Relaxed structures from a DFT study of interstitial Si at the C core of the basal 30° Shockley partial in SiC (P63mc)

They can include metastable forms and reference structures, such as a clean host or a free molecule. Learned potentials proposed many of the starting structures, and made any amorphous part.

The defect in the dipole's cell (C448Si449, charge +2), relaxed in r2SCAN:
897
Lattice="19.1785 -20.1684 -0.681 18.2296 20.1684 0.7312 0 0 12.3107" pbc="T T T"
Si 20.831 -2.199 0.133
C 15.392 -0.348 0.072
C 17.265 -17.955 0.191
Si 20.823 -17.329 0.194
C 20.88 -15.439 0.247
C 20.905 -5.353 0.243
Si 19.119 -4.733 0.231
C 19.063 -2.837 0.16
C 24.438 -2.798 0.184
Si 15.531 -2.23 0.188
Si 26.214 -2.134 0.195
C 15.548 -15.432 0.286
Si 19.106 -14.808 0.259
C 19.138 -12.913 0.291
C 24.493 -12.918 0.31
Si 15.584 -12.29 0.326
Si 20.921 -12.287 0.29
C 15.593 -10.402 0.327
C 20.933 -10.396 0.301
Si 17.373 -9.777 0.304
Si 22.714 -9.759 0.321
C 17.368 -7.882 0.287
C 22.71 -7.859 0.315
Si 15.593 -7.272 0.303
Si 20.926 -7.244 0.284
C 15.576 -5.384 0.277
Si 13.808 -4.782 0.308
Si 24.48 -4.693 0.277
C 13.771 -2.879 0.271
Si 10.139 -2.438 0.317
C 13.803 -12.9 0.366
Si 26.28 -12.297 0.353
C 10.257 -10.382 0.431
C 26.285 -10.397 0.379
Si 12.037 -9.775 0.38
Si 28.069 -9.764 0.443
C 12.034 -7.882 0.365
Si 10.256 -7.282 0.425
Si 26.287 -7.208 0.388
C 10.253 -5.375 0.437
C 26.284 -5.297 0.356
C 28.068 -7.854 0.471
Si 8.447 -4.808 0.512
Si 29.896 -4.697 0.54
C 10.159 -0.526 0.462
C 31.673 -5.351 0.593
C 8.427 -2.931 0.567
C 29.94 -2.8 0.601
C 3.218 -2.84 0.669
Si 4.989 -2.213 0.657
Si 31.752 -2.19 0.688
C 5.08 -0.319 0.748
Si 8.534 0.288 0.727
C 31.878 -0.295 0.836
Si 3.318 0.319 0.775
Si 35.415 0.322 0.838
Si 30.141 0.346 0.909
C 3.417 2.207 0.871
Si 7.008 2.818 0.936
C 8.803 2.143 0.983
C 30.2 2.245 1.025
Si 33.734 2.846 0.961
C 7.07 4.703 0.989
Si 5.283 5.353 0.961
Si 28.479 2.975 1.141
Si 10.682 5.292 1.099
Si 32.014 5.375 1.07
C 10.685 7.204 1.111
C 12.47 4.613 1.205
C 28.488 4.833 1.163
Si 26.709 5.424 1.239
C 26.707 7.305 1.232
Si 12.466 7.85 1.187
Si 28.486 7.907 1.174
C 12.462 9.748 1.204
Si 24.924 10.402 1.229
C 24.929 12.289 1.227
Si 12.472 12.923 1.242
C 24.999 2.256 1.313
Si 12.483 2.683 1.261
C 17.863 4.723 1.345
C 23.182 4.757 1.318
Si 16.076 5.345 1.307
Si 21.405 5.375 1.336
C 16.05 7.239 1.268
C 21.383 7.267 1.304
Si 17.826 7.875 1.294
Si 23.153 7.9 1.282
C 17.815 9.763 1.286
C 23.149 9.782 1.265
Si 14.246 10.387 1.252
Si 19.594 10.399 1.289
C 14.252 12.288 1.276
C 19.602 12.293 1.299
Si 17.824 12.914 1.306
Si 23.154 12.911 1.272
C 17.851 14.805 1.339
C 23.174 14.798 1.305
Si 16.078 15.438 1.337
Si 21.403 15.434 1.339
Si 25.079 0.356 1.435
C 14.319 2.151 1.393
C 19.706 2.215 1.42
Si 17.92 2.836 1.414
Si 23.226 2.868 1.367
C 16.13 17.334 1.399
Si 17.916 17.965 1.418
C 23.348 -0.295 1.523
Si 19.819 0.321 1.529
C 17.998 19.861 1.496
C 18.067 -0.326 1.568
Si 14.527 0.287 1.604
C 19.924 -17.957 1.719
Si 18.158 -17.327 1.738
C 16.409 -2.857 1.739
C 21.739 -2.822 1.694
Si 18.173 -2.215 1.687
Si 23.511 -2.179 1.688
Si 11.242 -0.917 1.72
C 18.21 -15.438 1.793
Si 16.441 -14.805 1.824
Si 21.779 -14.808 1.796
C 21.813 -12.912 1.827
Si 18.25 -12.292 1.834
Si 23.599 -12.286 1.848
C 18.262 -10.404 1.84
Si 20.042 -9.769 1.838
C 20.037 -7.873 1.825
Si 18.259 -7.26 1.819
C 18.238 -5.37 1.784
C 23.588 -5.332 1.818
Si 16.461 -4.755 1.8
Si 21.793 -4.717 1.775
C 27.21 -2.719 1.814
C 16.469 -12.912 1.855
Si 12.922 -12.276 1.916
C 12.927 -10.393 1.91
C 23.608 -10.392 1.866
Si 14.706 -9.779 1.87
Si 25.392 -9.754 1.909
C 14.701 -7.883 1.853
C 25.39 -7.845 1.916
Si 12.923 -7.283 1.893
Si 23.602 -7.227 1.859
C 12.915 -5.373 1.886
Si 27.195 -4.652 1.901
Si 13.053 -2.401 1.897
C 12.885 -0.528 1.898
Si 9.363 -9.772 1.978
C 9.364 -7.886 1.969
Si 7.582 -7.283 2.032
Si 28.967 -7.221 2.028
C 28.977 -5.317 2.047
Si 11.137 -4.811 1.969
C 11.115 -2.782 1.982
C 7.59 -5.402 2.064
Si 5.822 -4.751 2.116
Si 29.053 -2.157 2.142
Si 32.58 -4.722 2.156
C 5.857 -2.855 2.18
C 32.631 -2.825 2.226
Si 2.34 -2.205 2.22
Si 7.618 -2.247 2.155
Si 34.428 -2.2 2.265
C 7.734 -0.356 2.274
C 2.417 -0.31 2.295
Si 0.659 0.321 2.316
Si 5.962 0.304 2.313
Si 27.637 0.554 2.346
C 34.517 -0.305 2.365
Si 32.759 0.331 2.401
C 6.098 2.188 2.447
Si 4.318 2.834 2.431
C 29.274 -0.291 2.454
C 32.841 2.221 2.495
C 4.381 4.722 2.485
Si 9.748 2.739 2.603
Si 31.089 2.863 2.566
C 9.782 4.644 2.611
C 31.122 4.754 2.615
Si 7.985 5.32 2.55
C 8.002 7.226 2.576
Si 9.788 7.853 2.64
C 27.619 2.374 2.704
Si 29.368 5.421 2.694
C 13.366 7.209 2.733
C 29.374 7.301 2.705
C 9.785 9.755 2.67
Si 11.568 10.393 2.734
Si 25.852 2.922 2.823
C 15.183 4.699 2.841
C 25.826 4.796 2.796
Si 13.384 5.303 2.753
Si 24.054 5.401 2.841
C 18.719 7.254 2.839
C 24.042 7.287 2.818
Si 15.149 7.859 2.793
Si 20.492 7.886 2.84
Si 25.816 7.907 2.777
C 15.139 9.751 2.796
C 20.484 9.772 2.826
C 25.815 9.786 2.761
Si 16.922 10.392 2.822
Si 22.259 10.404 2.809
C 11.569 12.299 2.765
C 16.93 12.289 2.839
C 22.267 12.295 2.814
Si 15.15 12.915 2.826
Si 20.491 12.916 2.839
C 11.603 2.114 2.86
C 22.358 2.233 2.925
Si 15.237 2.817 2.924
Si 20.581 2.85 2.944
C 20.527 4.737 2.885
Si 18.747 5.362 2.877
C 15.177 14.807 2.859
C 20.515 14.804 2.872
Si 18.744 15.437 2.888
C 18.792 17.331 2.946
C 26.057 -0.244 2.988
Si 22.456 0.338 3.042
C 17.036 2.2 2.961
C 15.45 -0.347 3.147
C 20.71 -0.311 3.087
Si 17.188 0.308 3.094
C 19.066 -2.838 3.24
Si 20.831 -2.199 3.212
C 17.264 -17.955 3.268
Si 20.82 -17.327 3.272
C 20.879 -15.438 3.326
Si 19.105 -14.807 3.337
C 20.906 -5.354 3.322
Si 19.121 -4.734 3.311
C 24.454 -2.785 3.26
Si 15.559 -2.238 3.29
Si 26.242 -2.114 3.279
C 15.548 -15.432 3.363
C 13.804 -12.901 3.443
C 19.137 -12.912 3.369
C 24.495 -12.918 3.387
Si 15.584 -12.291 3.402
Si 20.921 -12.287 3.368
Si 26.284 -12.301 3.43
C 15.595 -10.405 3.403
C 20.933 -10.397 3.379
Si 17.376 -9.781 3.381
Si 22.714 -9.76 3.399
C 12.036 -7.891 3.442
C 17.375 -7.89 3.364
C 22.71 -7.861 3.394
Si 15.603 -7.285 3.385
Si 20.926 -7.245 3.362
C 15.594 -5.404 3.358
C 26.286 -5.297 3.432
Si 13.828 -4.825 3.433
Si 24.486 -4.687 3.354
C 13.823 -2.957 3.428
C 10.255 -10.383 3.509
C 26.286 -10.4 3.456
Si 12.037 -9.78 3.457
Si 28.069 -9.764 3.519
C 28.068 -7.854 3.548
Si 10.255 -7.294 3.495
Si 26.288 -7.208 3.464
C 10.255 -5.399 3.506
Si 11.813 0.364 3.532
Si 8.465 -4.798 3.599
Si 29.895 -4.698 3.622
C 31.673 -5.351 3.671
C 8.462 -2.915 3.667
C 3.21 -2.843 3.745
C 29.936 -2.802 3.691
Si 10.189 -2.337 3.718
Si 4.977 -2.216 3.737
Si 31.747 -2.186 3.773
C 5.05 -0.322 3.819
Si 3.301 0.319 3.847
C 31.859 -0.292 3.932
Si 8.555 0.284 3.879
Si 35.416 0.323 3.915
C 3.412 2.208 3.95
Si 30.101 0.354 4.004
Si 7.011 2.817 4.02
Si 33.734 2.847 4.038
Si 5.286 5.353 4.039
C 8.799 2.145 4.078
C 30.203 2.244 4.109
C 7.072 4.702 4.068
Si 32.015 5.375 4.147
C 10.199 -0.498 4.239
Si 28.473 2.931 4.228
C 28.484 4.808 4.244
Si 10.69 5.305 4.179
C 10.685 7.211 4.187
C 12.498 4.693 4.299
Si 26.711 5.418 4.318
C 16.048 7.24 4.344
C 26.707 7.301 4.309
Si 12.47 7.85 4.261
Si 28.485 7.908 4.252
C 12.463 9.748 4.28
C 23.148 9.78 4.343
Si 14.247 10.388 4.329
Si 24.923 10.4 4.309
C 24.927 12.285 4.308
Si 12.472 12.924 4.319
C 24.999 2.266 4.387
Si 12.558 2.827 4.396
Si 23.226 2.869 4.443
C 17.863 4.724 4.422
C 23.181 4.758 4.395
Si 16.076 5.347 4.383
Si 21.404 5.375 4.413
C 21.382 7.267 4.381
Si 17.826 7.875 4.371
Si 23.152 7.899 4.359
C 17.815 9.763 4.363
Si 19.594 10.399 4.367
C 14.252 12.288 4.354
C 19.602 12.293 4.377
Si 17.824 12.915 4.384
Si 23.152 12.908 4.351
C 17.851 14.804 4.417
C 23.17 14.795 4.383
Si 16.078 15.438 4.414
Si 21.4 15.432 4.418
Si 25.118 0.373 4.496
C 14.362 2.184 4.474
C 19.708 2.216 4.498
Si 17.923 2.838 4.491
C 16.13 17.334 4.476
Si 17.916 17.965 4.496
C 23.368 -0.286 4.585
Si 19.822 0.322 4.612
C 17.998 19.86 4.574
C 18.074 -0.324 4.655
Si 14.585 0.296 4.669
C 19.923 -17.957 4.798
Si 18.157 -17.327 4.817
C 16.425 -2.857 4.83
C 21.743 -2.819 4.77
Si 18.181 -2.212 4.773
Si 23.516 -2.171 4.761
C 12.894 -0.39 4.814
C 18.209 -15.438 4.871
Si 16.44 -14.805 4.902
Si 21.779 -14.806 4.874
C 16.468 -12.911 4.934
C 21.813 -12.911 4.905
Si 18.25 -12.292 4.913
Si 23.601 -12.288 4.926
C 18.262 -10.404 4.92
C 23.609 -10.393 4.944
Si 14.711 -9.786 4.95
Si 20.042 -9.77 4.916
C 14.712 -7.901 4.932
C 20.038 -7.874 4.903
Si 18.259 -7.261 4.898
Si 23.603 -7.227 4.935
C 18.241 -5.371 4.864
C 23.589 -5.333 4.892
Si 16.466 -4.755 4.883
Si 21.795 -4.716 4.852
C 27.2 -2.728 4.895
Si 12.908 -2.291 4.922
Si 12.923 -12.276 4.993
C 12.928 -10.395 4.989
Si 25.393 -9.755 4.986
C 9.366 -7.882 5.048
C 25.391 -7.844 4.993
Si 12.936 -7.31 4.978
C 12.936 -5.443 4.97
Si 11.169 -4.856 5.045
Si 27.192 -4.655 4.979
Si 9.364 -9.77 5.057
Si 7.584 -7.278 5.11
Si 28.966 -7.223 5.106
C 7.591 -5.399 5.139
C 28.975 -5.32 5.126
C 11.191 -3.017 5.06
Si 5.821 -4.755 5.193
Si 32.582 -4.723 5.233
Si 7.584 -2.244 5.234
Si 29.024 -2.145 5.221
C 5.837 -2.865 5.255
C 32.636 -2.828 5.301
Si 2.34 -2.206 5.3
Si 34.43 -2.2 5.342
C 7.608 -0.352 5.329
C 2.419 -0.311 5.377
C 34.525 -0.305 5.44
Si 0.658 0.321 5.396
Si 5.909 0.311 5.384
C 29.162 -0.26 5.515
Si 32.771 0.332 5.47
C 6.089 2.194 5.523
Si 4.316 2.839 5.508
C 32.845 2.223 5.573
Si 31.093 2.865 5.64
C 4.379 4.725 5.562
Si 7.992 5.32 5.627
Si 9.788 2.753 5.673
C 9.792 4.656 5.686
C 31.124 4.755 5.692
C 8.004 7.226 5.654
Si 9.788 7.856 5.718
C 9.786 9.757 5.747
C 27.59 2.377 5.777
Si 29.369 5.423 5.764
C 13.373 7.233 5.817
C 29.375 7.302 5.779
C 25.815 9.786 5.839
Si 11.569 10.393 5.811
C 11.57 12.299 5.842
C 11.642 2.146 5.902
Si 25.838 2.932 5.898
C 15.19 4.713 5.926
C 25.82 4.803 5.876
Si 13.399 5.341 5.85
Si 24.05 5.404 5.919
C 18.718 7.255 5.917
C 24.04 7.289 5.896
Si 15.154 7.868 5.872
Si 20.492 7.886 5.918
Si 25.816 7.907 5.854
C 15.143 9.758 5.874
C 20.484 9.772 5.904
Si 16.924 10.394 5.9
Si 22.259 10.404 5.888
C 16.931 12.29 5.917
C 22.267 12.295 5.893
Si 15.151 12.915 5.903
Si 20.491 12.916 5.918
C 15.178 14.806 5.937
C 10.255 -0.518 5.973
C 25.951 -0.281 6.045
C 17.046 2.204 6.043
C 22.362 2.233 6.003
Si 15.254 2.83 6.01
Si 20.582 2.85 6.024
C 20.527 4.738 5.963
Si 18.746 5.362 5.956
C 20.515 14.804 5.952
Si 18.744 15.437 5.966
C 18.791 17.332 6.026
Si 22.468 0.339 6.113
Si 27.592 0.558 6.14
C 15.444 -0.34 6.231
C 20.719 -0.31 6.167
Si 11.896 0.267 6.221
Si 17.185 0.311 6.179
C 17.263 -17.955 6.347
Si 20.821 -17.328 6.349
C 19.071 -2.836 6.323
C 24.438 -2.797 6.339
Si 20.836 -2.198 6.292
C 15.548 -15.432 6.441
C 20.879 -15.439 6.402
Si 19.105 -14.807 6.415
C 19.138 -12.912 6.447
Si 20.921 -12.287 6.446
C 17.37 -7.883 6.443
Si 20.927 -7.245 6.44
C 15.58 -5.385 6.436
C 20.908 -5.354 6.4
Si 19.123 -4.732 6.39
Si 24.48 -4.693 6.432
C 13.777 -2.885 6.449
Si 15.53 -2.229 6.357
Si 26.214 -2.134 6.351
C 13.803 -12.901 6.522
C 24.497 -12.921 6.465
Si 15.584 -12.291 6.483
Si 26.284 -12.3 6.507
C 15.594 -10.406 6.485
C 20.933 -10.397 6.458
C 26.287 -10.399 6.533
Si 12.036 -9.781 6.538
Si 17.373 -9.777 6.46
Si 22.715 -9.759 6.476
C 12.033 -7.897 6.524
C 22.711 -7.859 6.471
Si 15.595 -7.273 6.461
Si 26.287 -7.207 6.543
C 26.284 -5.297 6.511
Si 13.807 -4.779 6.484
Si 10.256 -2.323 6.54
C 10.255 -10.385 6.587
Si 28.07 -9.763 6.597
C 28.068 -7.853 6.626
Si 10.255 -7.29 6.584
C 10.254 -5.412 6.592
C 31.673 -5.351 6.748
Si 8.479 -4.783 6.666
Si 29.896 -4.697 6.695
C 8.492 -2.899 6.711
C 3.213 -2.842 6.826
C 29.94 -2.8 6.757
Si 4.982 -2.216 6.817
Si 31.752 -2.19 6.843
Si 8.649 0.26 6.782
C 5.053 -0.322 6.91
Si 3.304 0.319 6.935
C 31.879 -0.295 6.991
Si 35.413 0.323 6.994
C 3.412 2.207 7.027
Si 30.142 0.346 7.064
C 8.84 2.123 7.131
Si 7.032 2.8 7.087
Si 33.733 2.846 7.117
C 7.082 4.692 7.142
Si 5.292 5.347 7.115
C 30.2 2.246 7.18
Si 32.014 5.375 7.226
Si 28.479 2.975 7.296
C 28.488 4.832 7.318
Si 10.694 5.311 7.257
C 10.687 7.218 7.265
Si 12.47 7.86 7.343
Si 28.485 7.905 7.33
Si 12.549 2.818 7.446
C 12.5 4.699 7.373
Si 26.708 5.423 7.395
C 16.049 7.245 7.425
C 26.706 7.303 7.387
Si 17.827 7.877 7.45
Si 23.152 7.899 7.437
C 12.464 9.755 7.359
C 17.816 9.765 7.442
C 23.148 9.781 7.421
Si 14.248 10.391 7.408
Si 19.594 10.4 7.445
Si 24.924 10.402 7.387
C 14.253 12.29 7.432
C 24.929 12.289 7.387
Si 12.472 12.924 7.397
Si 23.154 12.91 7.43
C 14.355 2.191 7.548
C 24.999 2.257 7.469
Si 23.226 2.868 7.524
C 17.863 4.725 7.503
C 23.181 4.757 7.474
Si 16.078 5.352 7.467
Si 21.404 5.375 7.492
C 21.382 7.267 7.459
C 19.602 12.293 7.455
Si 17.824 12.915 7.462
C 17.85 14.805 7.495
C 23.173 14.796 7.464
Si 16.077 15.439 7.492
Si 21.403 15.433 7.496
Si 25.079 0.356 7.591
C 19.708 2.217 7.578
Si 17.923 2.839 7.574
C 16.129 17.334 7.555
Si 17.914 17.965 7.575
C 18.07 -0.322 7.734
C 23.349 -0.294 7.681
Si 14.518 0.304 7.725
Si 19.82 0.323 7.691
C 17.995 19.86 7.655
Si 18.17 -2.211 7.848
Si 23.512 -2.178 7.845
C 12.768 -0.371 7.755
C 19.923 -17.957 7.875
Si 18.158 -17.327 7.894
C 18.21 -15.438 7.949
Si 21.781 -14.809 7.95
C 18.236 -5.367 7.94
Si 21.793 -4.717 7.932
C 16.409 -2.849 7.9
C 21.741 -2.821 7.852
Si 16.441 -14.805 7.98
C 16.469 -12.912 8.012
C 21.814 -12.912 7.982
Si 18.25 -12.291 7.991
Si 23.6 -12.287 8.001
C 18.261 -10.402 7.997
C 23.609 -10.392 8.02
Si 14.705 -9.777 8.026
Si 20.041 -9.768 7.994
C 14.699 -7.884 8.008
C 20.036 -7.872 7.981
Si 12.921 -7.276 8.047
Si 18.257 -7.257 7.975
Si 23.602 -7.227 8.014
C 12.906 -5.385 8.034
C 23.588 -5.332 7.974
Si 16.459 -4.746 7.957
C 27.21 -2.718 7.969
Si 12.869 -2.251 7.963
Si 12.922 -12.276 8.072
C 12.928 -10.396 8.068
Si 9.362 -9.772 8.136
Si 25.393 -9.754 8.063
C 9.362 -7.889 8.128
C 25.39 -7.844 8.071
Si 11.131 -4.763 8.109
Si 27.195 -4.651 8.056
C 11.104 -2.84 8.116
Si 7.588 -7.27 8.187
Si 28.967 -7.221 8.184
C 7.601 -5.385 8.215
C 28.977 -5.316 8.203
Si 5.833 -4.745 8.268
Si 32.58 -4.721 8.312
C 5.872 -2.851 8.328
Si 7.648 -2.239 8.285
Si 29.053 -2.157 8.297
C 32.631 -2.825 8.381
Si 2.339 -2.205 8.376
Si 34.427 -2.2 8.421
C 7.777 -0.351 8.356
Si 5.993 0.301 8.433
C 2.415 -0.31 8.456
C 34.517 -0.305 8.522
Si 0.658 0.321 8.475
Si 27.638 0.554 8.502
C 29.274 -0.291 8.609
Si 32.758 0.331 8.557
C 6.106 2.186 8.591
Si 4.325 2.831 8.58
C 4.383 4.72 8.637
C 32.841 2.221 8.651
Si 9.776 2.749 8.738
Si 31.089 2.863 8.721
Si 7.99 5.323 8.703
C 8.003 7.229 8.732
C 9.786 4.658 8.759
C 31.122 4.754 8.771
Si 29.368 5.421 8.85
Si 9.787 7.859 8.795
C 9.785 9.759 8.825
C 11.63 2.168 8.947
C 27.62 2.373 8.859
Si 13.393 5.34 8.927
C 13.371 7.234 8.897
C 29.374 7.301 8.861
Si 25.816 7.906 8.932
C 25.814 9.784 8.917
Si 11.568 10.395 8.891
C 11.57 12.3 8.921
Si 25.852 2.922 8.978
C 15.185 4.713 9.005
C 20.526 4.738 9.042
C 25.826 4.796 8.952
Si 18.745 5.363 9.036
Si 24.054 5.401 8.997
C 18.718 7.255 8.996
C 24.042 7.287 8.974
Si 15.153 7.868 8.952
Si 20.492 7.886 8.996
C 15.142 9.758 8.953
C 20.484 9.772 8.982
Si 16.924 10.395 8.978
Si 22.259 10.404 8.965
C 16.931 12.291 8.995
C 22.266 12.295 8.97
Si 15.151 12.916 8.982
Si 20.491 12.916 8.996
C 15.177 14.807 9.015
C 20.515 14.804 9.029
Si 18.744 15.437 9.044
C 26.058 -0.244 9.144
C 17.034 2.205 9.122
C 22.357 2.233 9.082
Si 15.238 2.828 9.089
Si 20.58 2.85 9.103
C 18.791 17.331 9.103
C 20.707 -0.311 9.248
Si 11.864 0.295 9.182
Si 17.157 0.312 9.247
Si 22.455 0.338 9.2
C 15.4 -0.331 9.296
C 17.264 -17.955 9.424
Si 20.825 -17.329 9.425
C 19.064 -2.836 9.398
C 24.455 -2.785 9.416
Si 15.508 -2.221 9.422
Si 20.83 -2.198 9.37
Si 26.242 -2.114 9.435
C 15.549 -15.432 9.518
C 20.881 -15.439 9.48
Si 19.106 -14.808 9.492
C 19.138 -12.912 9.524
C 24.492 -12.916 9.542
Si 20.922 -12.287 9.523
C 20.932 -10.396 9.535
Si 17.372 -9.775 9.537
C 17.367 -7.881 9.519
C 22.709 -7.86 9.549
Si 15.591 -7.268 9.536
Si 20.925 -7.244 9.518
C 15.572 -5.38 9.509
C 20.905 -5.353 9.478
Si 13.8 -4.764 9.546
Si 19.119 -4.731 9.466
Si 24.486 -4.687 9.509
C 13.755 -2.873 9.506
C 13.804 -12.9 9.6
Si 15.584 -12.289 9.559
Si 26.281 -12.296 9.583
C 15.593 -10.402 9.559
C 26.286 -10.397 9.61
Si 12.036 -9.775 9.612
Si 22.714 -9.76 9.554
C 12.033 -7.886 9.597
Si 10.255 -7.281 9.649
Si 26.288 -7.207 9.62
C 26.287 -5.297 9.587
C 10.255 -10.381 9.666
Si 28.069 -9.763 9.675
C 28.068 -7.853 9.704
C 10.254 -5.398 9.658
Si 8.486 -4.764 9.746
Si 10.258 -2.227 9.708
C 31.672 -5.351 9.827
Si 29.894 -4.698 9.778
C 8.503 -2.867 9.809
C 29.936 -2.802 9.847
C 3.218 -2.84 9.897
Si 4.99 -2.213 9.88
Si 31.747 -2.186 9.928
C 10.314 -0.347 9.926
Si 8.613 0.303 9.946
C 5.084 -0.319 9.96
Si 3.321 0.318 9.997
C 31.858 -0.292 10.088
Si 35.417 0.323 10.071
C 3.419 2.207 10.101
Si 30.101 0.354 10.16
C 8.788 2.173 10.205
Si 7.01 2.824 10.159
Si 33.734 2.847 10.194
C 7.067 4.71 10.219
Si 5.284 5.355 10.191
C 30.203 2.243 10.264
Si 10.682 5.314 10.331
Si 32.015 5.375 10.303
C 10.682 7.218 10.342
Si 28.474 2.931 10.383
C 12.486 4.697 10.448
C 28.484 4.808 10.4
Si 12.468 7.854 10.424
Si 28.485 7.909 10.408
C 12.463 9.751 10.439
C 24.999 2.266 10.543
Si 12.51 2.819 10.501
Si 16.073 5.348 10.546
Si 26.711 5.419 10.473
C 16.048 7.242 10.504
C 21.383 7.268 10.537
C 26.708 7.301 10.465
Si 17.826 7.876 10.528
Si 23.152 7.9 10.514
C 17.815 9.764 10.519
C 23.149 9.781 10.499
Si 14.247 10.39 10.486
Si 19.594 10.4 10.523
Si 24.924 10.403 10.462
C 14.252 12.289 10.51
C 19.602 12.293 10.533
C 24.928 12.288 10.46
Si 12.472 12.924 10.476
Si 17.824 12.915 10.54
Si 23.154 12.912 10.505
C 23.174 14.799 10.535
C 14.328 2.195 10.631
Si 23.226 2.869 10.599
C 17.86 4.724 10.581
C 23.181 4.758 10.551
Si 21.405 5.376 10.569
C 17.851 14.805 10.573
Si 16.078 15.438 10.57
Si 21.404 15.434 10.571
C 16.13 17.334 10.632
C 23.368 -0.286 10.74
Si 25.119 0.373 10.651
C 19.703 2.216 10.656
Si 17.917 2.837 10.651
Si 17.916 17.965 10.652
C 17.998 19.86 10.732
C 12.796 -0.374 10.804
C 18.048 -0.324 10.808
Si 14.495 0.307 10.819
Si 19.807 0.322 10.767
C 21.743 -2.819 10.925
Si 18.164 -2.212 10.92
Si 23.515 -2.171 10.916
C 19.927 -17.958 10.952
Si 18.159 -17.328 10.971
C 18.21 -15.438 11.026
Si 21.779 -14.807 11.029
C 18.233 -5.367 11.017
C 23.589 -5.332 11.048
Si 16.455 -4.746 11.028
Si 21.794 -4.716 11.007
C 16.401 -2.85 10.967
Si 12.874 -2.239 11.033
Si 16.441 -14.805 11.058
C 16.468 -12.911 11.089
C 21.813 -12.911 11.06
Si 12.923 -12.274 11.149
Si 18.25 -12.291 11.068
Si 23.599 -12.286 11.08
C 12.928 -10.391 11.144
C 18.261 -10.402 11.074
C 23.609 -10.391 11.099
Si 14.708 -9.778 11.103
Si 20.041 -9.768 11.071
Si 25.393 -9.753 11.141
C 14.705 -7.888 11.085
C 20.035 -7.872 11.058
C 25.391 -7.844 11.149
Si 12.93 -7.286 11.121
Si 18.255 -7.257 11.052
Si 23.602 -7.227 11.09
C 12.923 -5.402 11.108
Si 27.192 -4.655 11.135
C 27.201 -2.729 11.05
Si 9.365 -9.766 11.213
C 9.367 -7.874 11.205
Si 11.153 -4.813 11.171
C 11.142 -2.944 11.181
Si 7.584 -7.275 11.258
Si 28.966 -7.223 11.262
C 7.592 -5.394 11.281
C 28.975 -5.32 11.282
Si 5.823 -4.749 11.343
Si 32.582 -4.723 11.389
C 5.847 -2.856 11.403
Si 7.595 -2.228 11.354
Si 29.024 -2.145 11.376
C 32.636 -2.828 11.457
Si 2.347 -2.205 11.452
Si 34.43 -2.2 11.498
C 2.433 -0.31 11.528
C 7.684 -0.335 11.464
Si 0.666 0.321 11.55
Si 5.949 0.313 11.521
Si 11.262 0.295 11.544
C 34.524 -0.305 11.596
Si 32.77 0.332 11.626
C 29.162 -0.26 11.67
C 6.095 2.197 11.672
C 32.845 2.223 11.728
Si 4.319 2.838 11.66
C 4.38 4.726 11.716
Si 9.713 2.797 11.8
Si 31.093 2.865 11.795
C 9.76 4.681 11.839
C 31.124 4.755 11.847
Si 7.974 5.337 11.78
C 7.996 7.237 11.81
C 11.503 2.126 11.948
C 27.591 2.377 11.932
Si 29.369 5.424 11.919
C 29.375 7.303 11.935
Si 9.785 7.854 11.875
C 9.785 9.756 11.904
C 25.821 4.803 12.031
Si 13.381 5.312 12.007
C 13.366 7.216 11.978
Si 15.149 7.861 12.03
Si 25.817 7.908 12.009
C 15.14 9.753 12.03
C 25.816 9.788 11.993
Si 11.568 10.394 11.969
Si 22.26 10.405 12.042
C 11.569 12.299 11.999
C 22.267 12.296 12.047
Si 25.838 2.933 12.053
C 15.18 4.703 12.085
C 20.527 4.737 12.119
Si 18.747 5.362 12.111
Si 24.051 5.404 12.074
C 18.72 7.255 12.073
C 24.041 7.29 12.051
Si 20.493 7.886 12.073
C 20.485 9.773 12.06
Si 16.922 10.392 12.056
C 16.93 12.289 12.072
Si 15.151 12.914 12.059
Si 20.492 12.917 12.073
C 15.178 14.806 12.093
C 20.517 14.805 12.105
Si 18.745 15.438 12.121
C 25.951 -0.282 12.2
C 17.027 2.2 12.2
C 22.361 2.232 12.158
Si 15.227 2.817 12.162
Si 20.582 2.849 12.178
C 18.796 17.333 12.18
C 20.714 -0.311 12.317
Si 17.156 0.31 12.332
Si 22.466 0.338 12.266
Si 27.592 0.558 12.295
